Relaxed structures from a DFT study of these cases:
- the sublimation W2(O2CCF3)4(s) → W2(O2CCF3)4(g); molecules joined by long bonds, 1 formula unit per primitive cell, hypothetical packing copied from the Mo analogue
- the sublimation 1/2 W2(O2CCF3)4(s) → WC4F6O4(g); molecules joined by long bonds, 1 formula unit per primitive cell, hypothetical packing copied from the Mo analogue
- gaseous W2(O2CCF3)4 in the saturated vapor over solid W2(O2CCF3)4; molecules joined by long bonds, 1 formula unit per primitive cell, hypothetical packing copied from the Mo analogue
- gaseous WC4F6O4 in the saturated vapor over solid W2(O2CCF3)4; molecules joined by long bonds, 1 formula unit per primitive cell, hypothetical packing copied from the Mo analogue
- gaseous WC4F6O4, the monomer of W2(O2CCF3)4; 1 formula unit per primitive cell, hypothetical packing copied from the Mo analogue

They can include metastable forms, forms that only their symmetry keeps from distorting, and reference structures, such as a clean host or a free molecule. Many lattices were held, and may come from another functional.

The crystal (W2(O2CCF3)4), relaxed in rev-vdW-DF2 with the lattice free:
{"group": "P-1", "cell": {"a": 5.643, "b": 8.143, "c": 8.903, "alpha": 86.78, "beta": 85.11, "gamma": 79.57}, "sites": [["C", "2i", 0.017, 0.8913, 0.8007], ["C", "2i", 0.1949, 0.7561, 0.8787], ["C", "2i", 0.4689, 0.7284, 0.4147], ["C", "2i", 0.4721, 0.6476, 0.2631], ["F", "2i", 0.0899, 0.1805, 0.3037], ["F", "2i", 0.1247, 0.0128, 0.7326], ["F", "2i", 0.1644, 0.0371, 0.0983], ["F", "2i", 0.3047, 0.2901, 0.5397], ["F", "2i", 0.3289, 0.6594, 0.5236], ["F", "2i", 0.3786, 0.8948, 0.4026], ["O", "2i", 0.1051, 0.6357, 0.9495], ["O", "2i", 0.3183, 0.5536, 0.2457], ["O", "2i", 0.367, 0.3203, 0.8394], ["O", "2i", 0.4198, 0.7619, 0.8663], ["W", "2i", 0.3469, 0.4373, 0.0419]]}

A free molecule (8 C, 12 F, 8 O and 2 W atoms), relaxed in rev-vdW-DF2:
30
pbc="F F F"
F -2.139 3.901 -1.844
F -3.678 2.364 -2.163
F -3.507 3.358 -0.21
F -3.518 -2.758 1.957
F -2.332 -2.119 3.695
F -3.828 -0.762 2.826
F 2.139 -3.901 1.844
F 3.678 -2.364 2.163
F 3.507 -3.358 0.21
F 2.332 2.119 -3.695
F 3.828 0.762 -2.826
F 3.518 2.758 -1.957
O -1.715 0.705 -1.455
O -1.081 2.081 0.222
O -1.73 -1.55 0.4
O -1.094 -0.176 2.079
O 1.081 -2.081 -0.222
O 1.715 -0.705 1.455
O 1.094 0.176 -2.079
O 1.73 1.55 -0.4
C -1.808 1.801 -0.797
C -1.829 -1.113 1.601
C 1.808 -1.801 0.797
C 1.829 1.113 -1.601
C -2.807 2.864 -1.262
C -2.893 -1.707 2.528
C 2.807 -2.864 1.262
C 2.893 1.707 -2.528
W -0.308 -0.67 -0.817
W 0.308 0.67 0.817

A free molecule (4 C, 6 F, 4 O and 1 W atoms, net moment 4 μB), relaxed in rev-vdW-DF2:
15
pbc="F F F"
O -2.607 1.676 -0.827
O -0.27 -1.716 2.697
F -0.676 3.672 -2.701
F -1.373 1.985 -3.932
F -2.828 3.324 -2.973
F 2.266 -3.65 1.668
F 1.634 -3.341 3.749
F 3.074 -1.962 2.826
O -0.465 1.204 -1.408
O 1.122 -1.195 0.981
W 0.667 0.009 -0.433
C -1.65 1.806 -1.558
C 0.789 -1.818 2.117
C -1.64 2.715 -2.811
C 1.956 -2.71 2.606

A free molecule (4 C, 6 F, 4 O and 1 W atoms, net moment 4 μB), relaxed in rev-vdW-DF2:
15
pbc="F F F"
O 1.34 0.067 1.677
O -0.973 1.804 -0.642
F 2.883 -3.096 2.103
F 3.531 -1.153 2.898
F 1.751 -2.143 3.731
F -1.673 2.538 -3.512
F -3.198 2.854 -1.957
F -3.281 1.063 -3.229
O 0.966 -1.825 0.636
O -1.34 -0.084 -1.693
W -0.002 -0.009 -0.005
C 1.555 -1.19 1.575
C -1.559 1.171 -1.586
C 2.455 -1.912 2.587
C -2.454 1.914 -2.586
